Relaxed point defects in BeSi3LiAlAs6 (P21)

Each is one defect in a periodic cell, named by the atoms that it adds and removes. Nearby atoms may have rearranged, and its site needn't be the most stable one. Unless it was free, the lattice is the bulk crystal's, which may come from another functional.

One As vacancy (Al8As47Be8Li8Si24, charge +3), loosely relaxed in r2SCAN:
95
Lattice="-11.0519 0 0.0022 -5.526 10.7958 0.0011 0.0033 0 -16.6544" pbc="T T T"
As -8.356 4.126 -16.649
As -5.503 6.749 -16.558
As -8.174 9.448 -16.639
As -11.009 6.741 -16.545
Si -6.89 2.725 -15.416
Si -9.707 10.78 -15.384
Be -9.645 5.439 -15.31
Be -4.175 5.457 -15.252
Be -12.35 8.054 -15.266
Be -6.872 8.067 -15.308
Si -1.756 3.039 -15.111
Si -14.871 10.442 -15.127
As -8.467 1.467 -14.164
As -2.754 1.307 -14.01
As -5.518 4.101 -14.012
As -11.063 4.154 -14.013
As -13.837 6.769 -14.019
As -8.307 6.763 -14.036
As -11.046 9.435 -14.018
As -5.511 9.383 -14.019
Li -6.999 0.043 -12.677
Si -6.946 5.421 -12.641
Si -12.479 5.481 -12.587
Si -9.692 8.116 -12.618
Si -4.163 8.066 -12.564
Li -6.854 10.777 -12.561
Al -4.145 2.719 -12.457
Al -9.729 2.722 -12.444
As -11.043 6.743 -11.268
As -5.552 6.694 -11.269
As -8.188 4.101 -11.159
As -8.346 9.445 -11.202
As -13.875 9.457 -11.198
As -5.599 1.297 -11.094
As -2.647 4.11 -11.14
As -11.108 1.313 -11.041
Li -9.68 5.419 -9.756
Si -9.68 10.764 -9.776
Si -12.426 2.718 -9.693
Si -6.895 2.714 -9.718
Li -4.152 5.419 -9.738
Al -12.445 8.082 -9.724
Al -6.927 8.068 -9.73
Si -15.189 10.774 -9.746
As -8.257 1.305 -8.42
As -2.766 1.309 -8.438
As -11.092 4.08 -8.316
As -5.581 4.082 -8.311
As -10.99 9.471 -8.317
As -5.468 9.47 -8.328
As -13.826 6.707 -8.211
As -8.312 6.704 -8.218
Li -6.898 0.008 -6.891
Li -1.375 0.027 -6.912
Al -9.641 2.677 -6.905
Al -4.123 2.677 -6.906
Si -12.415 5.383 -6.875
Si -6.912 5.386 -6.875
Si -15.201 8.112 -6.916
Si -9.665 8.105 -6.905
As -5.479 6.721 -5.571
As -2.671 4.04 -5.452
As -10.992 6.702 -5.548
As -13.915 9.498 -5.486
As -8.378 9.513 -5.496
As -11.033 1.308 -5.381
As -5.513 1.315 -5.397
As -8.222 4.052 -5.442
Si -12.399 2.662 -4.055
Si -6.847 2.702 -4.064
Li -4.162 5.35 -4.09
Al -12.438 8.096 -4.144
Al -6.923 8.095 -4.146
Si -9.643 0.033 -4.026
Si -4.147 0.011 -4.036
Li -9.761 5.259 -3.986
As -8.223 1.339 -2.653
As -13.798 6.696 -2.668
As -8.293 6.703 -2.675
As -2.779 1.369 -2.646
As -5.534 4.013 -2.643
As -11.051 9.492 -2.634
As -5.493 9.506 -2.617
As -11.143 3.859 -2.483
Be -9.363 2.973 -1.636
Be -7.18 10.554 -1.629
Be -6.873 0.029 -1.373
Be -4.205 2.696 -1.38
Si -12.405 5.412 -1.272
Si -6.865 5.409 -1.324
Si -15.141 8.064 -1.29
Si -9.625 8.087 -1.308
As -5.528 1.343 -0.132
As -2.958 4.142 -0.051
As -13.6 9.396 -0.058

One As vacancy (Al8As47Be8Li8Si24, charge -3), loosely relaxed in r2SCAN:
95
Lattice="-11.0519 0 0.0022 -5.526 10.7958 0.0011 0.0033 0 -16.6544" pbc="T T T"
As -8.392 4.053 -16.643
As -11.026 6.734 -16.557
As -5.504 6.723 -16.571
Si -1.401 2.692 -15.368
Si -15.217 10.76 -15.351
Si -6.941 2.684 -15.338
Be -9.648 5.399 -15.291
Be -4.117 5.379 -15.342
Be -12.394 8.074 -15.305
Be -6.87 8.081 -15.306
Si -9.659 10.754 -15.34
As -13.814 6.697 -14.098
As -8.274 1.27 -13.98
As -2.7 1.276 -13.978
As -11.003 4.055 -13.998
As -5.492 4.09 -14.039
As -8.288 6.737 -14.038
As -11.034 9.402 -14.017
As -5.506 9.38 -14.028
Si -12.426 5.426 -12.669
Si -6.902 5.409 -12.632
Si -15.117 8.105 -12.636
Si -9.668 8.096 -12.621
Al -4.113 2.677 -12.511
Li -12.451 10.644 -12.454
Li -1.131 0.034 -12.41
Al -9.605 2.661 -12.423
As -11.071 6.748 -11.28
As -5.504 6.742 -11.34
As -2.62 4.097 -11.188
As -8.328 9.46 -11.201
As -5.579 1.362 -11.07
As -8.117 4.075 -11.146
As -14.106 9.509 -11.073
As -10.813 1.312 -10.743
Si -4.152 0.014 -9.801
Li -9.679 5.389 -9.797
Li -4.104 5.464 -9.795
Al -12.531 8.184 -9.828
Si -12.37 2.742 -9.719
Al -6.842 8.111 -9.745
Si -7.047 2.576 -9.551
Si -9.352 0.375 -9.017
As -2.741 1.336 -8.442
As -5.541 4.114 -8.384
As -11.086 4.079 -8.283
As -8.306 6.725 -8.264
As -5.486 9.522 -8.273
As -11.062 9.564 -8.348
As -13.825 6.757 -8.214
Li -7.291 0.435 -7.4
Al -9.668 2.32 -7.21
Si -9.707 8.149 -6.972
Li -1.396 0.045 -6.854
Al -4.149 2.708 -6.935
Si -6.908 5.34 -6.923
Si -12.428 5.406 -6.883
Si -4.22 8.122 -6.921
As -8.266 3.869 -5.642
As -5.513 6.679 -5.553
As -11.006 6.754 -5.569
As -13.916 9.583 -5.581
As -5.582 1.278 -5.455
As -2.687 4.045 -5.46
As -8.414 9.493 -5.495
As -11.059 1.344 -5.333
Li -9.65 5.261 -4.188
Al -12.471 8.157 -4.179
Si -4.165 0.025 -4.054
Si -6.907 2.675 -4.09
Li -4.167 5.339 -4.062
Al -6.94 8.077 -4.143
Si -9.672 0.024 -4.027
Si -12.415 2.7 -4.014
As -5.565 3.977 -2.652
As -13.806 6.732 -2.671
As -8.301 6.669 -2.672
As -8.277 1.348 -2.634
As -2.788 1.352 -2.641
As -11.063 4.02 -2.634
As -11.076 9.508 -2.633
As -5.541 9.485 -2.64
Be -1.409 0.021 -1.369
Be -9.696 2.693 -1.36
Be -4.192 2.667 -1.367
Be -6.918 0.025 -1.34
Si -12.414 5.383 -1.303
Si -6.898 5.35 -1.301
Si -15.156 8.1 -1.296
Si -9.633 8.085 -1.315
As -11.062 1.334 -0.121
As -5.53 1.331 -0.08
As -2.867 4.045 -0.032
As -8.178 9.447 -0.02
As -13.706 9.463 -0.002

One As vacancy (Al8As47Be8Li8Si24, charge +1), loosely relaxed in r2SCAN:
95
Lattice="-11.0519 0 0.0022 -5.526 10.7958 0.0011 0.0033 0 -16.6544" pbc="T T T"
As -8.39 4.062 -16.65
As -11.03 6.732 -16.557
As -5.502 6.734 -16.553
Si -6.938 2.691 -15.363
Si -1.412 2.698 -15.385
Si -15.215 10.765 -15.369
Si -9.657 10.752 -15.369
Be -9.649 5.411 -15.309
Be -4.125 5.421 -15.302
Be -12.395 8.083 -15.305
Be -6.867 8.073 -15.292
As -8.289 1.299 -14.018
As -2.724 1.287 -14.013
As -11.043 4.101 -14.045
As -5.503 4.093 -14.026
As -8.289 6.724 -14.02
As -13.816 6.753 -14.027
As -11.009 9.382 -14.045
As -5.516 9.407 -14.02
Al -9.649 2.706 -12.559
Si -12.431 5.421 -12.648
Si -6.9 5.398 -12.624
Si -9.671 8.084 -12.63
Si -4.157 8.104 -12.624
Li -12.371 10.75 -12.63
Li -1.276 0.007 -12.519
Al -4.093 2.69 -12.549
As -11.026 6.697 -11.283
As -5.506 6.711 -11.269
As -2.609 4.07 -11.165
As -13.812 9.445 -11.215
As -8.345 9.455 -11.202
As -5.528 1.292 -11.111
As -8.189 4.056 -11.146
As -10.94 1.327 -10.98
Si -6.964 2.557 -9.758
Li -4.182 5.31 -9.783
Li -9.618 5.435 -9.759
Al -12.434 8.044 -9.766
Al -6.846 8.144 -9.77
Si -9.673 10.758 -9.771
Si -9.396 0.094 -9.697
Si -12.394 2.68 -9.717
As -2.747 1.296 -8.421
As -5.678 3.97 -8.325
As -11.079 4.095 -8.327
As -11.082 9.543 -8.319
As -5.342 9.555 -8.347
As -13.868 6.67 -8.249
As -8.296 6.81 -8.243
Li -7.257 0.443 -7.334
Al -4.144 2.649 -6.885
Si -12.453 5.389 -6.878
Si -6.917 5.425 -6.923
Si -15.18 8.133 -6.923
Si -9.723 8.172 -6.916
Li -6.895 10.764 -6.92
Al -9.931 2.904 -6.556
As -11.028 6.735 -5.581
As -5.484 6.734 -5.588
As -13.866 9.594 -5.574
As -8.143 4.018 -5.465
As -2.701 4.033 -5.46
As -8.407 9.506 -5.479
As -5.589 1.267 -5.415
As -11.129 1.258 -5.297
Li -9.705 5.333 -4.102
Li -4.178 5.36 -4.081
Al -12.459 8.141 -4.144
Al -6.933 8.088 -4.123
Si -9.629 0.004 -3.996
Si -4.168 0.012 -4.017
Si -6.847 2.662 -3.985
Si -1.412 2.696 -3.973
As -13.818 6.724 -2.673
As -8.287 6.681 -2.661
As -2.802 1.342 -2.609
As -8.277 1.352 -2.603
As -11.076 4.001 -2.627
As -5.52 4.002 -2.614
As -11.065 9.489 -2.612
As -5.523 9.483 -2.632
Be -1.399 0.01 -1.363
Be -6.914 0.012 -1.329
Be -9.7 2.695 -1.344
Be -4.179 2.693 -1.324
Si -12.422 5.389 -1.302
Si -6.891 5.366 -1.285
Si -15.149 8.089 -1.285
Si -9.623 8.08 -1.293
As -11.07 1.333 -0.122
As -5.531 1.331 -0.092
As -2.87 4.078 -0.001
As -8.162 9.442 -0.013
As -13.707 9.457 0.003

One As vacancy (Al8As47Be8Li8Si24, charge -1), loosely relaxed in r2SCAN:
95
Lattice="-11.0519 0 0.0022 -5.526 10.7958 0.0011 0.0033 0 -16.6544" pbc="T T T"
As -8.36 4.034 -16.579
As -8.184 9.47 -16.636
As -11.048 6.782 -16.514
As -5.517 6.758 -16.516
As -13.758 9.633 -16.439
Si -1.449 2.728 -15.402
Si -9.693 10.79 -15.357
Be -9.66 5.416 -15.329
Be -4.094 5.465 -15.298
Be -6.934 8.051 -15.29
Be -12.411 8.149 -15.246
Si -7.009 2.654 -15.078
Si -9.793 0.152 -14.961
As -10.973 4.012 -14.103
As -2.742 1.314 -14.016
As -5.448 4.171 -14.042
As -13.771 6.731 -14.007
As -8.331 6.732 -14.023
As -5.594 9.285 -13.98
As -11.062 9.474 -13.977
Al -9.404 2.234 -13.16
Li -7.163 0.372 -13.044
Si -12.362 5.353 -12.656
Si -6.913 5.388 -12.652
Al -4.113 2.719 -12.553
Si -4.181 8.045 -12.606
Si -9.706 8.101 -12.62
Li -6.889 10.74 -12.549
As -8.232 3.835 -11.444
As -11.021 6.687 -11.268
As -13.844 9.509 -11.322
As -10.97 1.338 -11.2
As -5.591 1.281 -11.171
As -2.607 4.084 -11.178
As -5.54 6.661 -11.233
As -8.358 9.418 -11.185
Li -9.577 5.252 -9.887
Si -12.342 2.682 -9.814
Si -6.923 2.674 -9.813
Li -4.114 5.368 -9.756
Al -12.438 8.104 -9.816
Si -15.186 10.774 -9.835
Si -9.683 10.774 -9.812
Al -6.916 8.054 -9.741
As -8.268 1.284 -8.453
As -2.728 1.316 -8.497
As -5.608 4.053 -8.367
As -5.459 9.49 -8.363
As -11.084 4.068 -8.342
As -13.832 6.743 -8.254
As -11.005 9.489 -8.343
As -8.328 6.673 -8.248
Li -6.896 0.027 -6.875
Li -1.388 0.021 -6.899
Al -9.657 2.651 -6.914
Al -4.127 2.669 -6.934
Si -12.429 5.391 -6.912
Si -6.91 5.365 -6.899
Si -15.206 8.131 -6.927
Si -9.689 8.104 -6.93
As -11.039 6.737 -5.564
As -5.496 6.728 -5.588
As -8.214 4.027 -5.464
As -2.698 4.065 -5.47
As -13.939 9.52 -5.471
As -8.399 9.484 -5.467
As -5.5 1.324 -5.354
As -11.058 1.329 -5.347
Li -9.694 5.359 -4.071
Al -12.466 8.134 -4.086
Al -6.926 8.081 -4.084
Si -9.666 0.044 -3.974
Si -4.129 0.026 -3.975
Si -12.411 2.719 -3.997
Si -6.874 2.699 -4.006
Li -4.14 5.427 -4.035
As -8.276 1.369 -2.589
As -2.752 1.368 -2.586
As -11.066 4.025 -2.585
As -5.531 4.025 -2.626
As -8.292 6.692 -2.605
As -11.08 9.533 -2.571
As -5.539 9.518 -2.587
As -13.828 6.811 -2.547
Be -1.384 0.03 -1.305
Be -9.693 2.702 -1.28
Be -4.206 2.71 -1.316
Si -12.425 5.414 -1.257
Si -9.634 8.111 -1.264
Be -6.942 0.07 -1.236
Si -6.886 5.35 -1.239
Si -15.16 8.208 -1.149
As -11.058 1.337 -0.02
As -5.575 1.398 -0.013
As -2.898 4.106 -0.009

One As vacancy (Al8As47Be8Li8Si24, charge +2, atomic moments summing to 0.4 μB), loosely relaxed in r2SCAN:
95
Lattice="-11.0519 0 0.0022 -5.526 10.7958 0.0011 0.0033 0 -16.6544" pbc="T T T"
As -8.367 4.119 -16.643
As -8.191 9.451 -16.634
As -11.025 6.734 -16.547
As -5.512 6.751 -16.548
Si -6.89 2.721 -15.405
Si -9.693 10.788 -15.358
Si -1.539 2.801 -15.315
Be -9.657 5.429 -15.291
Be -4.161 5.447 -15.278
Be -12.359 8.055 -15.257
Be -6.876 8.079 -15.308
Si -14.916 10.49 -15.153
As -8.391 1.424 -14.099
As -2.77 1.305 -14
As -11.054 4.122 -14.034
As -5.519 4.114 -14.018
As -13.834 6.755 -14.028
As -8.31 6.768 -14.036
As -11.045 9.428 -14.02
As -5.509 9.385 -14.014
Li -6.951 0.008 -12.628
Si -12.463 5.432 -12.632
Si -6.944 5.428 -12.646
Si -9.705 8.103 -12.618
Si -4.148 8.062 -12.576
Li -6.877 10.769 -12.571
Al -9.716 2.737 -12.472
Al -4.132 2.704 -12.509
As -11.066 6.722 -11.285
As -5.555 6.71 -11.274
As -8.188 4.112 -11.158
As -2.661 4.11 -11.16
As -8.363 9.442 -11.198
As -13.883 9.455 -11.19
As -11.106 1.321 -11.058
As -5.585 1.324 -11.092
Li -9.686 5.431 -9.761
Si -15.198 10.786 -9.752
Si -9.684 10.775 -9.775
Si -12.436 2.723 -9.715
Si -6.898 2.72 -9.723
Li -4.154 5.422 -9.749
Al -12.443 8.072 -9.736
Al -6.934 8.073 -9.733
As -8.263 1.313 -8.42
As -2.762 1.313 -8.436
As -11.102 4.083 -8.322
As -5.583 4.087 -8.31
As -11 9.477 -8.32
As -5.474 9.478 -8.328
As -13.835 6.711 -8.213
As -8.316 6.707 -8.213
Li -6.9 0.017 -6.885
Li -1.378 0.031 -6.904
Al -9.648 2.684 -6.908
Al -4.126 2.679 -6.905
Si -12.424 5.385 -6.878
Si -6.913 5.389 -6.871
Si -15.205 8.12 -6.913
Si -9.674 8.115 -6.906
As -11.003 6.711 -5.554
As -5.486 6.731 -5.565
As -2.675 4.041 -5.45
As -13.917 9.502 -5.479
As -8.384 9.515 -5.489
As -11.035 1.315 -5.378
As -5.514 1.321 -5.382
As -8.224 4.053 -5.442
Li -4.164 5.357 -4.087
Al -12.445 8.095 -4.129
Al -6.929 8.102 -4.13
Si -9.648 0.037 -4.02
Si -4.146 0.014 -4.023
Si -12.396 2.671 -4.045
Si -6.848 2.714 -4.048
Li -9.748 5.291 -4.006
As -13.808 6.7 -2.657
As -8.294 6.705 -2.663
As -8.228 1.342 -2.646
As -2.778 1.375 -2.638
As -5.529 4.019 -2.63
As -11.056 9.494 -2.626
As -5.502 9.518 -2.608
As -11.126 3.904 -2.517
Be -9.393 2.96 -1.618
Be -7.172 10.58 -1.593
Be -6.877 0.032 -1.36
Be -4.18 2.724 -1.35
Si -12.438 5.388 -1.26
Si -6.869 5.406 -1.312
Si -15.153 8.068 -1.283
Si -9.633 8.086 -1.299
As -5.523 1.344 -0.126
As -13.619 9.407 -0.054
As -2.94 4.126 -0.001

One As vacancy (Al8As47Be8Li8Si24, charge -2, atomic moments summing to 0.4 μB), loosely relaxed in r2SCAN:
95
Lattice="-11.0519 0 0.0022 -5.526 10.7958 0.0011 0.0033 0 -16.6544" pbc="T T T"
As -11.021 1.315 -16.647
As -8.365 4.011 -16.564
As -2.876 4.088 -16.649
As -8.178 9.464 -16.629
As -5.505 6.747 -16.529
As -11.039 6.759 -16.521
As -13.759 9.545 -16.527
Si -1.417 2.713 -15.38
Si -9.693 10.792 -15.36
Be -9.661 5.401 -15.316
Be -4.093 5.457 -15.292
Be -12.411 8.134 -15.281
Be -6.904 8.062 -15.285
Si -7.032 2.603 -15.062
Si -9.638 0.148 -14.983
As -10.975 4.023 -14.06
As -2.746 1.313 -14.007
As -5.468 4.167 -14.049
As -13.784 6.748 -14.01
As -8.327 6.741 -14.026
As -5.558 9.338 -14.018
As -11.082 9.483 -13.992
Li -7.234 0.384 -13.095
Al -9.369 2.276 -13.077
Si -12.382 5.37 -12.658
Al -4.121 2.73 -12.557
Si -6.906 5.41 -12.644
Si -9.718 8.114 -12.632
Si -4.191 8.079 -12.625
Li -6.855 10.761 -12.547
As -8.224 3.934 -11.37
As -11.037 6.706 -11.272
As -13.855 9.532 -11.32
As -5.622 1.296 -11.187
As -10.984 1.395 -11.173
As -2.616 4.088 -11.168
As -5.534 6.694 -11.242
As -8.367 9.439 -11.197
Li -9.613 5.294 -9.858
Si -9.671 0.014 -9.84
Si -12.372 2.676 -9.779
Si -6.922 2.707 -9.809
Li -4.126 5.38 -9.763
Al -12.457 8.117 -9.824
Al -6.919 8.074 -9.752
Si -9.707 10.79 -9.826
As -2.774 1.315 -8.477
As -8.263 1.304 -8.448
As -11.016 9.492 -8.351
As -5.457 9.505 -8.367
As -11.102 4.071 -8.328
As -5.6 4.06 -8.349
As -13.838 6.747 -8.254
As -8.325 6.692 -8.248
Li -6.897 0.032 -6.876
Li -1.396 0.026 -6.906
Al -9.656 2.66 -6.913
Al -4.146 2.661 -6.919
Si -12.436 5.395 -6.906
Si -6.913 5.375 -6.898
Si -15.212 8.136 -6.93
Si -9.693 8.114 -6.936
As -11.035 6.74 -5.57
As -5.502 6.736 -5.586
As -8.213 4.033 -5.458
As -2.692 4.044 -5.475
As -13.933 9.512 -5.471
As -8.402 9.488 -5.469
As -11.05 1.321 -5.355
As -5.51 1.32 -5.337
Li -9.7 5.361 -4.067
Li -4.168 5.375 -4.069
Al -12.461 8.115 -4.089
Al -6.932 8.085 -4.081
Si -9.664 0.033 -3.976
Si -4.126 0.022 -3.968
Si -12.404 2.704 -3.999
Si -6.884 2.693 -3.991
As -8.277 1.354 -2.581
As -2.738 1.357 -2.58
As -11.052 4.001 -2.587
As -5.539 4.012 -2.611
As -13.818 6.725 -2.617
As -8.286 6.681 -2.603
As -11.072 9.515 -2.576
As -5.531 9.5 -2.592
Be -1.359 0.023 -1.285
Be -9.698 2.682 -1.267
Be -4.192 2.698 -1.311
Si -12.417 5.388 -1.269
Si -9.626 8.1 -1.26
Be -6.931 0.035 -1.246
Si -6.892 5.335 -1.22
Si -15.132 8.14 -1.212
As -5.568 1.387 -0.029

One Li vacancy (Al8As48Be8Li7Si24, charge -1), relaxed in r2SCAN:
95
Lattice="-11.0519 0 0.0022 -5.526 10.7958 0.0011 0.0033 0 -16.6544" pbc="T T T"
As -8.386 4.079 -16.649
As -2.865 4.076 -16.647
As -13.704 9.476 -16.648
As -11.036 6.744 -16.544
As -5.506 6.749 -16.542
Si -6.942 2.704 -15.356
Si -1.412 2.706 -15.359
Si -9.687 10.772 -15.357
Be -9.652 5.423 -15.298
Be -4.126 5.423 -15.293
Be -12.403 8.099 -15.291
Be -6.878 8.096 -15.291
Si -15.206 10.79 -15.347
As -8.291 1.335 -13.983
As -2.762 1.311 -14.005
As -11.042 4.112 -14.02
As -5.528 4.111 -14.019
As -13.816 6.752 -14.023
As -8.299 6.756 -14.028
As -11.038 9.403 -14.016
As -5.505 9.412 -14.022
Si -6.96 5.401 -12.616
Si -12.413 5.453 -12.613
Si -9.718 8.06 -12.602
Si -4.164 8.089 -12.623
Li -12.409 10.759 -12.57
Li -6.879 10.76 -12.569
Al -4.123 2.709 -12.527
Al -9.625 2.759 -12.481
As -5.547 6.714 -11.295
As -2.636 4.103 -11.174
As -10.933 6.594 -11.197
As -13.869 9.414 -11.186
As -8.364 9.432 -11.202
As -11.077 1.334 -11.086
As -5.565 1.341 -11.082
As -8.281 4.237 -11.045
Si -6.928 2.747 -9.76
Li -4.155 5.409 -9.774
Al -12.391 8.017 -9.775
Si -15.192 10.771 -9.775
Si -9.672 10.78 -9.776
Si -12.386 2.744 -9.713
Al -6.969 8.019 -9.737
As -8.265 1.309 -8.428
As -2.732 1.316 -8.438
As -10.997 4.195 -8.447
As -5.485 9.457 -8.352
As -5.59 4.073 -8.324
As -8.438 6.593 -8.33
As -10.998 9.475 -8.334
As -13.821 6.7 -8.233
Al -9.681 2.716 -6.954
Si -9.649 8.09 -6.954
Li -6.895 0.017 -6.888
Li -1.364 0.016 -6.894
Al -4.126 2.675 -6.914
Si -12.386 5.361 -6.928
Si -6.948 5.406 -6.933
Si -4.155 8.106 -6.939
As -11.017 6.735 -5.589
As -5.516 6.726 -5.601
As -8.214 4.047 -5.479
As -2.665 4.049 -5.485
As -13.929 9.497 -5.493
As -8.396 9.501 -5.497
As -11.039 1.339 -5.382
As -5.513 1.325 -5.367
Li -9.698 5.362 -4.086
Li -4.172 5.364 -4.105
Al -12.449 8.098 -4.13
Al -6.925 8.106 -4.13
Si -9.655 0.038 -4.019
Si -4.124 0.027 -4.011
Si -12.406 2.699 -4.031
Si -6.884 2.705 -4.033
As -8.286 6.712 -2.652
As -8.273 1.36 -2.622
As -2.745 1.359 -2.619
As -11.069 4.01 -2.623
As -5.536 4.01 -2.629
As -13.82 6.715 -2.65
As -11.059 9.508 -2.624
As -5.531 9.513 -2.628
Be -6.92 0.027 -1.342
Be -1.392 0.026 -1.342
Be -9.693 2.704 -1.346
Be -4.168 2.701 -1.346
Si -12.42 5.384 -1.29
Si -6.885 5.385 -1.291
Si -15.156 8.108 -1.283
Si -9.631 8.098 -1.289
As -11.063 1.349 -0.104
As -5.541 1.347 -0.105
As -8.184 9.468 -0.001

One Be vacancy (Al8As48Be7Li8Si24, charge -2), loosely relaxed in r2SCAN:
95
Lattice="-11.0519 0 0.0022 -5.526 10.7958 0.0011 0.0033 0 -16.6544" pbc="T T T"
As -8.411 4.116 -16.577
As -5.515 6.73 -16.552
As -10.984 6.681 -16.513
Si -6.947 2.712 -15.419
Si -9.683 10.749 -15.365
Si -15.206 10.774 -15.363
Si -1.416 2.712 -15.329
Be -4.131 5.411 -15.309
Be -12.374 8.063 -15.328
Be -6.895 8.062 -15.274
As -11.022 4.174 -14.127
As -8.351 6.699 -14.077
As -8.277 1.318 -14.022
As -2.772 1.29 -14.011
As -5.522 4.101 -14.036
As -13.822 6.743 -14.039
As -11.033 9.394 -14.022
As -5.509 9.403 -14.031
Si -12.43 5.386 -12.676
Si -6.929 5.473 -12.682
Si -9.641 8.07 -12.66
Al -4.125 2.702 -12.551
Al -9.68 2.757 -12.614
Si -4.16 8.086 -12.64
Li -12.399 10.767 -12.589
Li -6.879 10.755 -12.571
As -11.053 6.716 -11.311
As -5.512 6.714 -11.279
As -8.174 4.115 -11.2
As -2.66 4.106 -11.163
As -13.88 9.442 -11.201
As -8.369 9.447 -11.181
As -5.553 1.333 -11.076
As -11.069 1.352 -11.1
Si -6.905 2.732 -9.755
Li -9.678 5.411 -9.788
Li -4.144 5.416 -9.758
Al -12.432 8.057 -9.778
Al -6.912 8.074 -9.769
Si -15.192 10.792 -9.788
Si -9.666 10.785 -9.759
Si -12.422 2.715 -9.743
As -8.263 1.316 -8.434
As -2.735 1.316 -8.415
As -11.098 4.078 -8.322
As -5.582 4.084 -8.324
As -11.006 9.475 -8.332
As -5.469 9.49 -8.343
As -13.828 6.714 -8.222
As -8.312 6.711 -8.234
Li -6.899 0.021 -6.884
Li -1.362 0.017 -6.875
Al -9.657 2.668 -6.897
Al -4.133 2.68 -6.898
Si -12.427 5.382 -6.88
Si -6.915 5.385 -6.885
Si -15.202 8.128 -6.92
Si -9.678 8.117 -6.917
As -11.017 6.729 -5.565
As -5.503 6.742 -5.581
As -8.215 4.04 -5.455
As -2.68 4.043 -5.457
As -13.923 9.508 -5.478
As -8.393 9.499 -5.481
As -5.516 1.324 -5.366
As -11.04 1.325 -5.35
Li -9.692 5.359 -4.057
Li -4.178 5.365 -4.098
Al -12.46 8.102 -4.098
Al -6.938 8.093 -4.087
Si -9.652 0.031 -3.984
Si -4.132 0.026 -4.002
Si -12.394 2.707 -3.996
Si -6.871 2.698 -4.006
As -13.838 6.7 -2.656
As -8.275 1.365 -2.601
As -2.746 1.353 -2.617
As -11.071 4.021 -2.597
As -5.521 4.015 -2.636
As -8.286 6.701 -2.623
As -11.055 9.507 -2.625
As -5.533 9.505 -2.609
Be -6.912 0.02 -1.34
Be -1.398 0.018 -1.327
Be -9.677 2.726 -1.301
Be -4.17 2.693 -1.343
Si -6.91 5.328 -1.262
Si -12.414 5.419 -1.257
Si -15.156 8.09 -1.274
Si -9.671 8.068 -1.257
As -11.075 1.346 -0.093
As -5.522 1.323 -0.104
As -2.871 4.066 0.001
As -8.184 9.443 -0.003
As -13.7 9.46 0.003

One Be vacancy (Al8As48Be7Li8Si24, charge -1, atomic moments summing to 0.5 μB), relaxed in r2SCAN:
95
Lattice="-11.0519 0 0.0022 -5.526 10.7958 0.0011 0.0033 0 -16.6544" pbc="T T T"
As -2.851 4.074 -16.648
As -13.69 9.449 -16.649
As -10.958 6.649 -16.529
As -5.5 6.756 -16.539
Si -6.933 2.722 -15.371
Si -9.697 10.747 -15.362
Si -15.194 10.783 -15.363
Si -1.424 2.704 -15.307
Be -4.122 5.413 -15.304
Be -12.375 8.045 -15.31
Be -6.89 8.088 -15.267
As -11.015 4.147 -14.124
As -8.295 6.69 -14.079
As -8.275 1.326 -14.005
As -2.782 1.273 -14.009
As -5.511 4.121 -14.018
As -13.808 6.727 -14.03
As -11.032 9.364 -14.028
As -5.492 9.413 -14.028
Si -12.422 5.357 -12.669
Si -9.645 8.041 -12.665
Al -9.691 2.749 -12.587
Si -6.906 5.483 -12.646
Si -4.152 8.086 -12.635
Li -12.39 10.756 -12.587
Li -6.878 10.751 -12.567
Al -4.117 2.695 -12.542
As -11.054 6.699 -11.314
As -5.485 6.719 -11.253
As -8.173 4.113 -11.196
As -2.666 4.102 -11.152
As -13.874 9.442 -11.2
As -8.369 9.43 -11.197
As -11.068 1.336 -11.089
As -5.552 1.328 -11.079
Si -6.905 2.726 -9.753
Li -9.677 5.406 -9.781
Al -12.428 8.056 -9.776
Al -6.91 8.075 -9.764
Si -15.189 10.784 -9.777
Si -9.665 10.775 -9.768
Si -12.421 2.71 -9.742
Li -4.137 5.41 -9.738
As -8.263 1.315 -8.43
As -2.737 1.307 -8.422
As -11.105 4.077 -8.32
As -5.585 4.076 -8.322
As -11.004 9.476 -8.334
As -5.47 9.488 -8.336
As -13.824 6.723 -8.218
As -8.313 6.712 -8.236
Li -6.898 0.021 -6.884
Li -1.367 0.02 -6.878
Al -9.659 2.672 -6.9
Al -4.134 2.673 -6.906
Si -12.431 5.386 -6.878
Si -6.912 5.388 -6.889
Si -15.205 8.128 -6.918
Si -9.682 8.115 -6.919
As -11.023 6.735 -5.562
As -5.505 6.742 -5.579
As -2.691 4.041 -5.461
As -8.219 4.05 -5.459
As -13.925 9.514 -5.478
As -8.401 9.508 -5.488
As -11.046 1.327 -5.356
As -5.526 1.335 -5.367
Li -9.702 5.36 -4.063
Li -4.195 5.356 -4.094
Al -12.461 8.11 -4.102
Al -6.929 8.114 -4.108
Si -9.661 0.037 -3.989
Si -4.138 0.037 -4.009
Si -12.413 2.699 -4.008
Si -6.891 2.704 -4.013
As -13.85 6.704 -2.673
As -8.298 6.729 -2.654
As -8.281 1.369 -2.592
As -2.753 1.352 -2.611
As -11.091 4.022 -2.616
As -5.537 3.997 -2.614
As -11.061 9.526 -2.628
As -5.536 9.515 -2.61
Be -6.92 0.025 -1.331
Be -1.405 0.017 -1.321
Be -9.739 2.715 -1.325
Be -4.159 2.705 -1.326
Si -12.422 5.429 -1.277
Si -6.884 5.416 -1.298
Si -15.152 8.098 -1.286
Si -9.685 8.075 -1.273
As -11.088 1.344 -0.085
As -5.531 1.339 -0.108
As -8.364 4.091 -0.026
As -8.199 9.442 -0.011
